Relaxed structures: I41/amd Sn(100) on F-43m NiMnSb(110)

4 cells of Sn(100) on 3 of NiMnSb(110), with [010] along [001]; the film is strained by +0.5% and −2.3% in the plane and +0.4% along its normal. The learned potential PET-MAD placed the film on the substrate, for up to three pairs of terminations. DFT then relaxed up to 6 Å on each side of the interface, with the rest of the substrate held and the rest of the film rigid, and the same atoms of each slab alone.

The interface (Mn18Ni18Sb18Sn32), relaxed in r2SCAN+rVV10:
86
Lattice="0 5.8666 0 -12.4448 0 0 0 0 35.84" pbc="T T F"
Sb -10.371 0 7.048
Sb -6.222 0 7.048
Sb -2.074 0 7.048
Ni -8.296 1.467 7.048
Ni -4.148 1.467 7.048
Ni 0 1.467 7.048
Mn -10.371 2.933 7.048
Mn -6.222 2.933 7.048
Mn -2.074 2.933 7.048
Mn -8.296 0 9.122
Mn -4.148 0 9.122
Mn 0 0 9.122
Sb -8.296 2.933 9.122
Sb -4.148 2.933 9.122
Sb 0 2.933 9.122
Ni -10.371 4.4 9.122
Ni -6.222 4.4 9.122
Ni -2.074 4.4 9.122
Sb -10.371 0 11.196
Sb -6.222 0 11.196
Sb -2.074 0 11.196
Ni -8.296 1.467 11.196
Ni -4.148 1.467 11.196
Ni 0 1.467 11.196
Mn -10.371 2.933 11.196
Mn -6.222 2.933 11.196
Mn -2.074 2.933 11.196
Sb -12.438 2.924 13.277
Sb -8.297 2.924 13.284
Sb -4.151 2.927 13.275
Ni -10.368 4.395 13.283
Ni -6.224 4.397 13.279
Ni -2.072 4.391 13.265
Mn -12.437 5.851 13.272
Mn -8.299 5.856 13.285
Mn -4.152 5.853 13.269
Ni -12.44 1.429 15.334
Ni -4.146 1.43 15.33
Mn -2.064 2.916 15.331
Sb -2.071 5.856 15.34
Sb -6.222 0 15.375
Ni -8.301 1.437 15.353
Mn -10.371 2.927 15.374
Mn -6.226 2.939 15.366
Sb -10.37 5.849 15.39
Sb -4.146 2.931 17.343
Sb -8.275 2.941 17.381
Sb -0.011 2.897 17.385
Ni -2.083 4.38 17.379
Mn -0.042 5.85 17.445
Mn -8.292 0.012 17.483
Mn -4.112 0.019 17.46
Ni -10.379 4.397 17.496
Ni -6.203 4.444 17.461
Sn -2.005 5.332 19.747
Sn -5.24 4.977 19.898
Sn -11.209 5.242 19.889
Sn -7.649 2.038 20.227
Sn -4.571 2.037 20.208
Sn -1.439 2.366 20.183
Sn -8.232 4.981 20.216
Sn -10.761 2.278 20.4
Sn -2.622 5.091 22.773
Sn -5.765 5.072 22.911
Sn -0.055 2.138 23.05
Sn -11.986 5.078 22.958
Sn -9.353 2.147 23.14
Sn -6.287 2.144 23.145
Sn -3.19 2.148 23.052
Sn -8.917 5.079 23.131
Sn -10.523 2.149 25.986
Sn -7.412 2.149 25.986
Sn -4.3 2.149 25.986
Sn -1.189 2.149 25.986
Sn -10.991 5.08 25.981
Sn -7.88 5.08 25.981
Sn -4.769 5.08 25.981
Sn -1.658 5.08 25.981
Sn -9.372 2.154 28.796
Sn -6.261 2.154 28.796
Sn -3.15 2.154 28.796
Sn -0.039 2.154 28.796
Sn -12.28 5.088 28.752
Sn -9.169 5.088 28.752
Sn -6.058 5.088 28.752
Sn -2.946 5.088 28.752

The strained slab of I41/amd Sn(100) alone (Sn32), relaxed in r2SCAN+rVV10:
32
Lattice="0 5.8666 0 -12.4448 0 0 0 0 21.6" pbc="T T F"
Sn -10.762 5.061 6.528
Sn -7.653 5.062 6.531
Sn -4.545 5.061 6.532
Sn -1.43 5.063 6.529
Sn -10.725 2.13 6.569
Sn -7.616 2.13 6.568
Sn -4.501 2.128 6.562
Sn -1.391 2.13 6.557
Sn -12.425 2.121 9.31
Sn -9.314 2.121 9.316
Sn -6.205 2.122 9.315
Sn -3.09 2.122 9.312
Sn -12.168 5.055 9.278
Sn -9.06 5.055 9.279
Sn -5.95 5.056 9.287
Sn -2.837 5.056 9.286
Sn -10.483 2.124 12.263
Sn -7.372 2.124 12.263
Sn -4.261 2.124 12.263
Sn -1.15 2.124 12.263
Sn -10.952 5.055 12.258
Sn -7.841 5.055 12.258
Sn -4.73 5.055 12.258
Sn -1.618 5.055 12.258
Sn -12.241 5.063 15.028
Sn -9.13 5.063 15.028
Sn -6.018 5.063 15.028
Sn -2.907 5.063 15.028
Sn -9.333 2.129 15.072
Sn -6.222 2.129 15.072
Sn -3.111 2.129 15.072
Sn 0.001 2.129 15.072
